Relaxed structures from a DFT study of these cases:
- trichloro(cyclopentadienyl)hafnium adsorbed on a full inhibitor layer of acetylacetone (enol) (bound by Hacac → C5H7O2* + ½ H2; 2.5 per nm²) on bare Ru(0001)
- the reaction HfCpCl3 → C5H4Cl3Hf* + H* (by C-H scission; HfCpCl3 = trichloro(cyclopentadienyl)hafnium) at a full inhibitor layer of acetylacetone (enol) (bound by Hacac → C5H7O2* + ½ H2; 2.5 per nm²) on bare Ru(0001)
- the reaction [C5H6O2]H* + HfCpCl3 → [C5H6O2]Hf(C5H5)Cl2* + HCl (HfCpCl3 = trichloro(cyclopentadienyl)hafnium) at a full inhibitor layer of acetylacetone (enol) (bound by Hacac → C5H7O2* + ½ H2; 2.5 per nm²) on bare Ru(0001)
- the reaction HfCpCl3 → Hf(C5H5)Cl2* + Cl* (HfCpCl3 = trichloro(cyclopentadienyl)hafnium) at a full inhibitor layer of acetylacetone (enol) (bound by Hacac → C5H7O2* + ½ H2; 2.5 per nm²) on bare Ru(0001)
- trichloro(cyclopentadienyl)hafnium adsorbed on a full inhibitor layer of acetylacetone (enol) (bound by Hacac → C5H7O2* + ½ H2; 2.5 per nm²), less one molecule per cell, on bare Ru(0001)
- the reaction HfCpCl3 → Hf(C5H5)Cl2* + Cl* (HfCpCl3 = trichloro(cyclopentadienyl)hafnium) at a full inhibitor layer of acetylacetone (enol) (bound by Hacac → C5H7O2* + ½ H2; 2.5 per nm²), less one molecule per cell, on bare Ru(0001)

They can include metastable forms and reference structures, such as a clean host or a free molecule. Learned potentials proposed many of the starting structures, and made any amorphous part.

A slab (C25Cl3H33HfO8Ru100), relaxed in r2SCAN+rVV10 with the first 50 atoms held:
170
Lattice="13.485 0 0 -6.7425 11.6784 0 0 0 27.5" pbc="T T F"
Ru 0 1.557 6
Ru 2.697 1.557 6
Ru 5.394 1.557 6
Ru 8.091 1.557 6
Ru 10.788 1.557 6
Ru -1.349 3.893 6
Ru 1.348 3.893 6
Ru 4.045 3.893 6
Ru 6.742 3.893 6
Ru 9.439 3.893 6
Ru -2.697 6.229 6
Ru 0 6.229 6
Ru 2.697 6.229 6
Ru 5.394 6.229 6
Ru 8.091 6.229 6
Ru -4.046 8.564 6
Ru -1.349 8.564 6
Ru 1.348 8.564 6
Ru 4.045 8.564 6
Ru 6.742 8.564 6
Ru -5.394 10.9 6
Ru -2.697 10.9 6
Ru 0 10.9 6
Ru 2.697 10.9 6
Ru 5.394 10.9 6
Ru 1.348 0.779 8.126
Ru 4.045 0.779 8.126
Ru 6.742 0.779 8.126
Ru 9.439 0.779 8.126
Ru 12.136 0.779 8.126
Ru 0 3.114 8.126
Ru 2.697 3.114 8.126
Ru 5.394 3.114 8.126
Ru 8.091 3.114 8.126
Ru 10.788 3.114 8.126
Ru -1.349 5.45 8.126
Ru 1.348 5.45 8.126
Ru 4.045 5.45 8.126
Ru 6.742 5.45 8.126
Ru 9.439 5.45 8.126
Ru -2.697 7.786 8.126
Ru 0 7.786 8.126
Ru 2.697 7.786 8.126
Ru 5.394 7.786 8.126
Ru 8.091 7.786 8.126
Ru -4.046 10.121 8.126
Ru -1.349 10.121 8.126
Ru 1.348 10.121 8.126
Ru 4.045 10.121 8.126
Ru 6.742 10.121 8.126
Ru 5.392 1.56 10.244
Ru -1.343 3.894 10.248
Ru 1.355 3.896 10.242
Ru 4.041 3.895 10.237
Ru 2.708 6.224 10.245
Ru 5.397 6.229 10.239
Ru -1.352 8.567 10.246
Ru 1.353 8.572 10.246
Ru 0.012 10.914 10.237
Ru 2.715 10.905 10.225
Ru 2.689 1.546 10.252
Ru 0 1.552 10.254
Ru 8.102 1.552 10.26
Ru 10.786 1.552 10.252
Ru 6.749 3.898 10.256
Ru 9.44 3.898 10.255
Ru -2.709 6.229 10.25
Ru 0.01 6.221 10.256
Ru 8.09 6.241 10.259
Ru -4.052 8.553 10.258
Ru 4.042 8.557 10.276
Ru 6.743 8.567 10.283
Ru -5.403 10.901 10.26
Ru -2.705 10.905 10.251
Ru 5.384 10.903 10.256
Ru -0.014 7.793 12.249
Ru 1.333 0.792 12.334
Ru 4.028 0.827 12.316
Ru 6.7 0.782 12.29
Ru 12.143 0.77 12.285
Ru -0.009 3.108 12.272
Ru 2.696 3.119 12.262
Ru 5.399 3.116 12.256
Ru 8.09 3.114 12.318
Ru 10.84 3.105 12.276
Ru -1.33 5.432 12.269
Ru 6.748 5.43 12.28
Ru 9.479 5.423 12.35
Ru -2.651 7.775 12.296
Ru 2.669 7.811 12.31
Ru 5.372 7.772 12.332
Ru -4.029 10.115 12.289
Ru -1.345 10.126 12.253
Ru 1.31 10.101 12.31
Ru 4.066 10.132 12.291
Ru 6.682 10.144 12.308
Ru 4.094 5.377 12.437
Ru 1.304 5.458 12.367
Ru 8.067 7.821 12.429
Ru 9.498 0.81 12.458
O 6.779 0.642 14.394
C 4.795 5.82 14.432
O 2.537 7.552 14.423
O -2.751 7.71 14.421
C 8.211 8.987 14.442
O -4.109 9.77 14.448
C 0.822 10.066 14.443
C 1.061 11.471 14.431
O 1.482 0.958 14.469
C 3.859 1.039 14.495
C 9.395 1.74 14.456
O 8.291 2.638 14.506
C 3.448 5.353 14.514
C 9.803 5.52 14.519
C 0.974 5.734 14.546
C 2.299 6.238 14.455
C -3.839 6.937 14.47
O 5.037 7.222 14.523
H -3.357 9.069 14.535
H 6.711 10.588 14.477
H -2.77 11.625 14.497
C 9.134 0.341 14.557
H 7.495 2.013 14.574
H 11.077 3.136 14.618
H 6.854 5.09 14.562
H 4.108 7.613 14.619
C 8.355 7.581 14.578
H -0.199 9.782 14.711
H -2.685 5.216 14.831
H 0.195 6.452 14.798
H 3.277 4.362 14.92
H 1.592 9.428 14.866
C 2.574 1.408 15.009
H 4.691 1.507 15.012
H 0.835 4.741 14.959
H 9.005 4.945 14.98
H 7.536 7.033 15.023
H 3.159 11.377 14.972
C 10.599 2.298 15.147
H 5.615 3.971 15.118
C 5.886 5.029 15.089
C 7.058 9.708 15.056
H 6.223 9.033 15.213
H 11.352 1.521 15.256
H 0.365 1.726 15.269
O 0.092 2.348 16.017
H 7.383 10.13 16.015
C 2.445 2.28 16.139
H 10.313 2.669 16.14
H 6.045 5.392 16.113
H 0.657 7.929 16.484
C 1.228 2.709 16.596
H 3.339 2.602 16.654
Cl 4.126 9.865 16.926
H 1.054 10.499 17.124
H 0.616 4.567 17.383
C 0.747 8.326 17.485
C 1.044 3.627 17.748
Cl 3.644 6.285 17.758
C 0.966 9.683 17.825
H 1.985 3.84 18.248
Hf 3.024 8.443 18.421
H 0.33 3.197 18.454
C 0.722 7.575 18.687
H 0.593 6.506 18.763
C 1.096 9.766 19.23
C 0.94 8.463 19.764
H 1.306 10.66 19.798
Cl 4.175 8.764 20.429
H 1.012 8.195 20.807

A slab (C25Cl3H33HfO8Ru100), relaxed in r2SCAN+rVV10 with the first 50 atoms held:
170
Lattice="13.485 0 0 -6.7425 11.6784 0 0 0 27.5" pbc="T T F"
Ru 0 1.557 6
Ru 2.697 1.557 6
Ru 5.394 1.557 6
Ru 8.091 1.557 6
Ru 10.788 1.557 6
Ru -1.349 3.893 6
Ru 1.348 3.893 6
Ru 4.045 3.893 6
Ru 6.742 3.893 6
Ru 9.439 3.893 6
Ru -2.697 6.229 6
Ru 0 6.229 6
Ru 2.697 6.229 6
Ru 5.394 6.229 6
Ru 8.091 6.229 6
Ru -4.046 8.564 6
Ru -1.349 8.564 6
Ru 1.348 8.564 6
Ru 4.045 8.564 6
Ru 6.742 8.564 6
Ru -5.394 10.9 6
Ru -2.697 10.9 6
Ru 0 10.9 6
Ru 2.697 10.9 6
Ru 5.394 10.9 6
Ru 1.348 0.779 8.126
Ru 4.045 0.779 8.126
Ru 6.742 0.779 8.126
Ru 9.439 0.779 8.126
Ru 12.136 0.779 8.126
Ru 0 3.114 8.126
Ru 2.697 3.114 8.126
Ru 5.394 3.114 8.126
Ru 8.091 3.114 8.126
Ru 10.788 3.114 8.126
Ru -1.349 5.45 8.126
Ru 1.348 5.45 8.126
Ru 4.045 5.45 8.126
Ru 6.742 5.45 8.126
Ru 9.439 5.45 8.126
Ru -2.697 7.786 8.126
Ru 0 7.786 8.126
Ru 2.697 7.786 8.126
Ru 5.394 7.786 8.126
Ru 8.091 7.786 8.126
Ru -4.046 10.121 8.126
Ru -1.349 10.121 8.126
Ru 1.348 10.121 8.126
Ru 4.045 10.121 8.126
Ru 6.742 10.121 8.126
Ru -0.001 1.552 10.249
Ru 2.682 1.555 10.238
Ru 5.399 1.56 10.238
Ru 1.358 3.894 10.245
Ru 4.033 3.897 10.249
Ru 2.709 6.221 10.245
Ru 5.397 6.228 10.238
Ru -1.348 8.566 10.248
Ru 1.353 8.572 10.247
Ru -2.699 10.889 10.24
Ru 0.013 10.911 10.237
Ru 2.715 10.905 10.228
Ru 8.101 1.553 10.261
Ru 10.785 1.551 10.255
Ru -1.343 3.892 10.252
Ru 6.749 3.897 10.255
Ru 9.442 3.898 10.257
Ru -2.707 6.227 10.252
Ru 0.01 6.218 10.258
Ru 8.094 6.241 10.263
Ru -4.051 8.554 10.257
Ru 4.041 8.557 10.272
Ru 6.743 8.564 10.281
Ru -5.402 10.901 10.261
Ru 5.382 10.9 10.253
Ru 5.412 3.122 12.248
Ru 1.31 0.782 12.325
Ru 4.039 0.789 12.273
Ru 6.702 0.784 12.287
Ru 12.139 0.769 12.282
Ru 2.731 3.042 12.332
Ru -0.01 3.102 12.273
Ru 8.089 3.119 12.316
Ru 10.846 3.104 12.281
Ru -1.327 5.434 12.271
Ru 6.749 5.431 12.279
Ru -2.648 7.78 12.3
Ru -0.008 7.784 12.251
Ru 2.666 7.807 12.308
Ru 5.369 7.776 12.325
Ru -4.022 10.12 12.289
Ru -1.347 10.13 12.256
Ru 1.307 10.106 12.311
Ru 4.061 10.132 12.289
Ru 6.683 10.138 12.312
Ru 1.311 5.448 12.359
Ru 4.096 5.39 12.439
Ru 9.481 5.429 12.353
Ru 8.073 7.812 12.412
Ru 9.489 0.813 12.467
H 3.998 0.841 14.134
C 3.568 1.924 14.173
O 6.749 0.676 14.4
O 1.425 0.953 14.448
C 4.816 5.882 14.435
C 2.308 6.237 14.446
O 2.505 7.558 14.414
O -2.757 7.741 14.421
C 8.22 9.042 14.447
C 0.809 10.102 14.44
H 6.647 10.59 14.386
C 1.036 11.51 14.439
C 9.37 1.776 14.456
O 8.262 2.667 14.498
C 3.483 5.391 14.514
C 9.782 5.558 14.521
C 1.003 5.68 14.542
C -3.85 6.977 14.467
O 5.031 7.287 14.515
H -3.354 9.12 14.544
O -4.105 9.818 14.46
C 9.112 0.379 14.571
H 7.466 2.038 14.571
H 11.024 3.2 14.587
H 6.887 5.177 14.555
C 8.349 7.634 14.57
H 4.099 7.663 14.611
H 4.316 2.496 14.725
H -0.21 9.81 14.709
H -2.71 5.256 14.846
H 0.194 6.362 14.798
C 2.317 1.793 14.884
H 3.331 4.4 14.915
H 1.586 9.477 14.868
H 0.919 4.687 14.974
H 8.981 4.989 14.986
H 7.523 7.097 15.013
C 7.044 9.76 15.018
H 3.132 11.418 14.999
C 10.569 2.359 15.132
C 5.929 5.126 15.099
H 11.338 1.599 15.249
H 5.68 4.068 15.179
H 6.235 9.068 15.227
H 0.286 1.104 15.534
H 7.357 10.267 15.938
C 2.056 2.494 16.102
H 10.282 2.74 16.121
H 6.1 5.53 16.105
H 0.596 7.966 16.148
O -0.061 1.496 16.395
H 2.811 3.149 16.513
C 0.892 2.326 16.801
Cl 3.911 9.581 16.918
C 0.58 8.159 17.209
H 0.839 10.366 17.305
Cl 3.493 5.974 17.801
C 0.72 9.427 17.825
H -0.36 3.579 17.957
C 0.578 3.029 18.07
H 0.383 6.122 18.076
C 0.477 7.185 18.231
H 1.376 3.715 18.349
Hf 2.761 8.134 18.356
H 0.424 2.303 18.872
C 0.722 9.234 19.225
C 0.572 7.846 19.477
H 0.846 10 19.975
Cl 3.753 8.524 20.435
H 0.565 7.38 20.451

A slab (C20H28O8Ru100), relaxed in r2SCAN+rVV10 with the first 50 atoms held:
156
Lattice="13.485 0 0 -6.7425 11.6784 0 0 0 27.5" pbc="T T F"
Ru 0 1.557 6
Ru 2.697 1.557 6
Ru 5.394 1.557 6
Ru 8.091 1.557 6
Ru 10.788 1.557 6
Ru -1.349 3.893 6
Ru 1.348 3.893 6
Ru 4.045 3.893 6
Ru 6.742 3.893 6
Ru 9.439 3.893 6
Ru -2.697 6.229 6
Ru 0 6.229 6
Ru 2.697 6.229 6
Ru 5.394 6.229 6
Ru 8.091 6.229 6
Ru -4.046 8.564 6
Ru -1.349 8.564 6
Ru 1.348 8.564 6
Ru 4.045 8.564 6
Ru 6.742 8.564 6
Ru -5.394 10.9 6
Ru -2.697 10.9 6
Ru 0 10.9 6
Ru 2.697 10.9 6
Ru 5.394 10.9 6
Ru 1.348 0.779 8.126
Ru 4.045 0.779 8.126
Ru 6.742 0.779 8.126
Ru 9.439 0.779 8.126
Ru 12.136 0.779 8.126
Ru 0 3.114 8.126
Ru 2.697 3.114 8.126
Ru 5.394 3.114 8.126
Ru 8.091 3.114 8.126
Ru 10.788 3.114 8.126
Ru -1.349 5.45 8.126
Ru 1.348 5.45 8.126
Ru 4.045 5.45 8.126
Ru 6.742 5.45 8.126
Ru 9.439 5.45 8.126
Ru -2.697 7.786 8.126
Ru 0 7.786 8.126
Ru 2.697 7.786 8.126
Ru 5.394 7.786 8.126
Ru 8.091 7.786 8.126
Ru -4.046 10.121 8.126
Ru -1.349 10.121 8.126
Ru 1.348 10.121 8.126
Ru 4.045 10.121 8.126
Ru 6.742 10.121 8.126
Ru 0 1.553 10.249
Ru 2.682 1.556 10.238
Ru 5.399 1.561 10.238
Ru 1.358 3.896 10.246
Ru 2.709 6.22 10.247
Ru 5.397 6.226 10.239
Ru -1.348 8.566 10.25
Ru 1.352 8.573 10.246
Ru -2.7 10.889 10.242
Ru 0.014 10.911 10.238
Ru 2.715 10.903 10.225
Ru 10.785 1.55 10.254
Ru 8.103 1.552 10.26
Ru -1.343 3.892 10.253
Ru 4.033 3.899 10.251
Ru 6.75 3.897 10.257
Ru 9.441 3.897 10.258
Ru -2.707 6.227 10.251
Ru 0.012 6.217 10.26
Ru 8.094 6.241 10.262
Ru -4.051 8.554 10.256
Ru 4.044 8.558 10.269
Ru 6.745 8.564 10.279
Ru -5.401 10.901 10.26
Ru 5.382 10.901 10.252
Ru 5.412 3.124 12.249
Ru 1.31 0.782 12.324
Ru 4.037 0.792 12.273
Ru 6.701 0.783 12.283
Ru 12.139 0.771 12.282
Ru 2.729 3.045 12.334
Ru -0.01 3.105 12.274
Ru 8.09 3.114 12.319
Ru 10.845 3.102 12.279
Ru -1.328 5.43 12.273
Ru 6.75 5.43 12.279
Ru -2.65 7.778 12.297
Ru -0.006 7.78 12.253
Ru 2.675 7.813 12.299
Ru 5.376 7.777 12.321
Ru -4.023 10.12 12.29
Ru -1.345 10.131 12.258
Ru 1.303 10.105 12.316
Ru 4.063 10.134 12.286
Ru 6.683 10.139 12.307
Ru 9.48 5.426 12.353
Ru 1.31 5.459 12.363
Ru 8.073 7.816 12.415
Ru 9.488 0.808 12.472
Ru 4.098 5.391 12.452
H 3.996 0.852 14.137
C 3.562 1.932 14.175
O 6.73 0.665 14.391
O 1.426 0.947 14.447
C 4.834 5.884 14.438
O 2.581 7.61 14.405
O -2.755 7.734 14.415
C 8.221 9.033 14.447
C 0.733 10.076 14.44
H 6.662 10.589 14.404
C 0.999 11.477 14.439
C 9.356 1.732 14.462
O 8.259 2.638 14.504
C 3.49 5.419 14.534
C 9.787 5.549 14.52
C 1.013 5.799 14.54
C 2.341 6.298 14.454
C -3.847 6.969 14.465
O 5.061 7.289 14.51
H -3.352 9.11 14.541
O -4.103 9.81 14.458
C 9.083 0.333 14.569
H 7.456 2.017 14.57
H 10.995 3.162 14.615
H 6.896 5.16 14.566
C 8.352 7.625 14.572
H 4.117 7.665 14.582
H 4.307 2.509 14.726
H -0.303 9.823 14.685
H -2.704 5.247 14.841
H 0.252 6.53 14.81
C 2.309 1.801 14.879
H 3.314 4.431 14.931
H 1.465 9.413 14.89
H 0.882 4.817 14.985
H 8.988 4.979 14.986
H 7.527 7.087 15.015
C 7.053 9.757 15.032
H 3.098 11.365 14.998
C 10.555 2.304 15.146
C 5.937 5.118 15.108
H 11.332 1.551 15.236
H 5.679 4.062 15.185
H 6.24 9.069 15.241
H 0.283 1.103 15.519
H 7.381 10.255 15.951
C 2.031 2.514 16.086
H 10.274 2.658 16.146
H 6.113 5.519 16.115
O -0.077 1.5 16.373
H 2.781 3.175 16.496
C 0.862 2.346 16.777
H -0.396 3.642 17.879
C 0.523 3.07 18.028
H 1.321 3.745 18.326
H 0.328 2.357 18.832

A slab (C20H28O8Ru100), relaxed in r2SCAN+rVV10 with the first 50 atoms held:
156
Lattice="13.485 0 0 -6.7425 11.6784 0 0 0 27.5" pbc="T T F"
Ru 0 1.557 6
Ru 2.697 1.557 6
Ru 5.394 1.557 6
Ru 8.091 1.557 6
Ru 10.788 1.557 6
Ru -1.349 3.893 6
Ru 1.348 3.893 6
Ru 4.045 3.893 6
Ru 6.742 3.893 6
Ru 9.439 3.893 6
Ru -2.697 6.229 6
Ru 0 6.229 6
Ru 2.697 6.229 6
Ru 5.394 6.229 6
Ru 8.091 6.229 6
Ru -4.046 8.564 6
Ru -1.349 8.564 6
Ru 1.348 8.564 6
Ru 4.045 8.564 6
Ru 6.742 8.564 6
Ru -5.394 10.9 6
Ru -2.697 10.9 6
Ru 0 10.9 6
Ru 2.697 10.9 6
Ru 5.394 10.9 6
Ru 1.348 0.779 8.126
Ru 4.045 0.779 8.126
Ru 6.742 0.779 8.126
Ru 9.439 0.779 8.126
Ru 12.136 0.779 8.126
Ru 0 3.114 8.126
Ru 2.697 3.114 8.126
Ru 5.394 3.114 8.126
Ru 8.091 3.114 8.126
Ru 10.788 3.114 8.126
Ru -1.349 5.45 8.126
Ru 1.348 5.45 8.126
Ru 4.045 5.45 8.126
Ru 6.742 5.45 8.126
Ru 9.439 5.45 8.126
Ru -2.697 7.786 8.126
Ru 0 7.786 8.126
Ru 2.697 7.786 8.126
Ru 5.394 7.786 8.126
Ru 8.091 7.786 8.126
Ru -4.046 10.121 8.126
Ru -1.349 10.121 8.126
Ru 1.348 10.121 8.126
Ru 4.045 10.121 8.126
Ru 6.742 10.121 8.126
Ru 2.696 1.565 10.234
Ru 8.097 1.565 10.242
Ru -1.341 3.892 10.246
Ru 1.352 3.896 10.23
Ru 4.038 3.898 10.248
Ru 2.693 6.222 10.246
Ru 5.39 6.237 10.246
Ru -1.344 8.558 10.241
Ru -2.688 10.898 10.241
Ru 0.006 10.897 10.237
Ru 2.691 10.897 10.243
Ru 0.013 1.569 10.259
Ru 5.404 1.554 10.263
Ru 10.8 1.567 10.251
Ru 6.758 3.879 10.26
Ru 9.44 3.893 10.265
Ru -2.699 6.226 10.255
Ru 0.004 6.215 10.253
Ru 8.1 6.236 10.258
Ru -4.038 8.554 10.25
Ru 1.355 8.555 10.26
Ru 4.046 8.564 10.258
Ru 6.736 8.564 10.28
Ru -5.397 10.895 10.253
Ru 5.387 10.904 10.278
Ru 6.76 0.732 12.318
Ru 1.41 0.759 12.271
Ru 4.079 0.75 12.267
Ru 9.48 0.775 12.342
Ru 12.167 0.805 12.312
Ru 2.766 3.086 12.341
Ru 5.422 3.082 12.268
Ru 8.094 3.098 12.303
Ru 10.781 3.133 12.278
Ru 6.727 5.416 12.292
Ru -1.298 5.458 12.282
Ru 1.343 5.481 12.296
Ru 4.091 5.452 12.348
Ru -2.648 7.765 12.322
Ru 0.021 7.754 12.284
Ru 2.66 7.772 12.279
Ru 5.343 7.791 12.325
Ru -4.009 10.127 12.291
Ru -1.354 10.111 12.257
Ru 1.271 10.115 12.303
Ru 3.984 10.139 12.323
Ru 6.725 10.121 12.334
Ru 9.444 5.42 12.36
Ru 8.065 7.785 12.354
Ru -0.044 3.146 12.473
O 0.799 11.295 14.145
C 5.311 5.194 14.193
H 6.273 10.458 14.171
C 3.197 11.447 14.246
H 6.417 5.418 14.251
H 3.185 10.328 14.269
O 1.54 0.867 14.362
C 1.783 2.178 14.426
C 9.428 7.015 14.446
O 5.079 7.546 14.431
O -2.922 7.718 14.436
C 8.121 9.14 14.394
O -4.167 9.838 14.447
C 8.639 0.313 14.501
H 0.065 0.827 14.544
O 12.59 1.184 14.508
C -0.689 2.585 14.481
C 3.12 2.643 14.471
C 0.65 3.068 14.55
C 9.476 5.59 14.532
C 8.176 7.725 14.515
H -3.452 9.083 14.548
C 4.551 6.343 14.627
H 3.87 1.895 14.725
H 5.116 4.252 14.7
H 10.745 0.206 14.823
H 10.745 3.205 14.751
H 8.59 5.111 14.945
H 7.307 7.226 14.922
C 6.948 9.903 14.906
H 3.272 3.595 14.959
H 0.827 4.053 14.967
H 10.401 5.235 14.955
H 6.282 0.49 15.081
C -1.76 3.291 15.237
H 4.001 8.466 15.196
H -1.503 4.347 15.321
C 8.463 1.457 15.363
C 3.342 6.254 15.397
H 6.259 9.23 15.411
H 2.909 5.284 15.586
H 7.306 10.688 15.571
O 6.112 1.239 15.695
H 9.354 1.991 15.656
O 3.153 8.585 15.718
H 0.602 7.704 15.832
C 7.285 1.85 15.917
C 2.677 7.349 15.871
H 11.643 2.86 16.244
H 6.48 3.75 16.444
C 1.348 7.297 16.525
H 1.068 6.276 16.779
C 7.166 3.001 16.85
H 8.133 3.467 17.027
H 1.336 7.919 17.422
H 6.745 2.669 17.802

A slab (C25Cl3H33HfO8Ru100), relaxed in r2SCAN+rVV10 with the first 50 atoms held:
170
Lattice="13.485 0 0 -6.7425 11.6784 0 0 0 27.5" pbc="T T F"
Ru 0 1.557 6
Ru 2.697 1.557 6
Ru 5.394 1.557 6
Ru 8.091 1.557 6
Ru 10.788 1.557 6
Ru -1.349 3.893 6
Ru 1.348 3.893 6
Ru 4.045 3.893 6
Ru 6.742 3.893 6
Ru 9.439 3.893 6
Ru -2.697 6.229 6
Ru 0 6.229 6
Ru 2.697 6.229 6
Ru 5.394 6.229 6
Ru 8.091 6.229 6
Ru -4.046 8.564 6
Ru -1.349 8.564 6
Ru 1.348 8.564 6
Ru 4.045 8.564 6
Ru 6.742 8.564 6
Ru -5.394 10.9 6
Ru -2.697 10.9 6
Ru 0 10.9 6
Ru 2.697 10.9 6
Ru 5.394 10.9 6
Ru 1.348 0.779 8.126
Ru 4.045 0.779 8.126
Ru 6.742 0.779 8.126
Ru 9.439 0.779 8.126
Ru 12.136 0.779 8.126
Ru 0 3.114 8.126
Ru 2.697 3.114 8.126
Ru 5.394 3.114 8.126
Ru 8.091 3.114 8.126
Ru 10.788 3.114 8.126
Ru -1.349 5.45 8.126
Ru 1.348 5.45 8.126
Ru 4.045 5.45 8.126
Ru 6.742 5.45 8.126
Ru 9.439 5.45 8.126
Ru -2.697 7.786 8.126
Ru 0 7.786 8.126
Ru 2.697 7.786 8.126
Ru 5.394 7.786 8.126
Ru 8.091 7.786 8.126
Ru -4.046 10.121 8.126
Ru -1.349 10.121 8.126
Ru 1.348 10.121 8.126
Ru 4.045 10.121 8.126
Ru 6.742 10.121 8.126
Ru 2.696 1.555 10.247
Ru 10.789 1.557 10.246
Ru -1.342 3.898 10.23
Ru 1.359 3.89 10.241
Ru 2.698 6.219 10.227
Ru 5.376 6.236 10.242
Ru 8.102 6.216 10.229
Ru -4.039 8.57 10.226
Ru 1.349 8.569 10.213
Ru 2.704 10.898 10.242
Ru 5.403 10.889 10.227
Ru 0.009 1.55 10.255
Ru 5.407 1.544 10.256
Ru 8.089 1.562 10.255
Ru 4.034 3.895 10.257
Ru 6.765 3.874 10.26
Ru 9.443 3.879 10.268
Ru -2.687 6.225 10.258
Ru -0.004 6.239 10.257
Ru -1.322 8.562 10.29
Ru 4.054 8.564 10.257
Ru 6.727 8.574 10.273
Ru -5.416 10.896 10.26
Ru -2.675 10.894 10.266
Ru 0.001 10.9 10.264
Ru 5.414 3.095 12.248
Ru 12.154 0.729 12.261
Ru 1.309 0.797 12.322
Ru 4.045 0.799 12.291
Ru 6.791 0.754 12.331
Ru 9.514 0.757 12.327
Ru -0.001 3.125 12.277
Ru 10.847 3.125 12.28
Ru -1.322 5.445 12.349
Ru 1.389 5.409 12.265
Ru 4.082 5.413 12.342
Ru 6.715 5.438 12.257
Ru 9.418 5.453 12.31
Ru -2.697 7.794 12.286
Ru 2.656 7.764 12.329
Ru 5.34 7.795 12.349
Ru 8.077 7.762 12.271
Ru 1.368 10.111 12.255
Ru 4.075 10.121 12.272
Ru -4.056 10.152 12.26
Ru 2.739 3.076 12.357
Ru 8.104 3.103 12.383
Ru 0.055 7.739 12.373
Ru -1.326 10.136 12.37
Ru 6.802 10.07 12.431
H 2.815 7.846 14.048
C 5.348 5.213 14.142
H 6.495 5.37 14.095
H 3.816 0.974 14.198
C 3.436 2.057 14.202
Cl -1.319 3.88 14.27
O 7.367 0.554 14.372
O 1.267 1.13 14.423
C 8.529 1.232 14.396
C 9.273 5.807 14.425
C 9.239 7.249 14.391
C 1.641 7.764 14.359
O -3.054 7.892 14.369
C 8.028 8.001 14.426
C 7.824 9.47 14.373
O -4.392 10.173 14.375
C 9.776 0.541 14.478
O 5.065 7.538 14.517
H 5.24 4.265 14.67
C 2.131 2.011 14.829
H 4.161 2.629 14.775
C 8.448 2.647 14.795
H 8.342 5.382 14.77
H 1.489 5.551 14.791
H 7.186 7.46 14.833
H -3.695 9.6 14.752
H 3.001 11.184 14.801
H 10.615 1.102 14.88
H 9.391 3.158 14.948
H 10.137 5.397 14.937
C 4.876 6.329 14.941
Hf -1.013 7.782 14.852
Cl -1.445 10.228 14.897
H 1.39 9.912 14.98
C 1.304 6.572 15.119
H 6.463 1.488 15.153
C 1.284 8.863 15.225
H 6.714 11.06 15.315
H 0.069 1.353 15.501
H 6.028 9.453 15.532
C 6.953 10.016 15.482
O 6.3 2.315 15.738
C 7.417 3.013 15.654
H 4.421 8.391 15.776
C 1.804 2.841 15.945
C 4.323 6.109 16.236
O -0.281 1.799 16.323
H 2.527 3.575 16.272
C 0.821 6.944 16.371
C 0.78 8.368 16.435
H 7.474 9.922 16.445
H 6.774 4.89 16.483
C 0.634 2.707 16.642
H 4.237 5.092 16.594
C 7.511 4.102 16.664
H 8.503 4.543 16.709
O 4.065 8.405 16.708
Cl -2.094 6.703 16.813
H 0.494 6.274 17.147
C 3.976 7.134 17.075
H 0.438 8.959 17.272
H 7.263 3.665 17.635
H -0.607 4.16 17.551
C 0.258 3.54 17.81
H 1.081 4.182 18.12
C 3.512 6.944 18.471
H -0.04 2.902 18.644
H 2.575 7.482 18.626
H 3.374 5.891 18.705
H 4.245 7.37 19.161
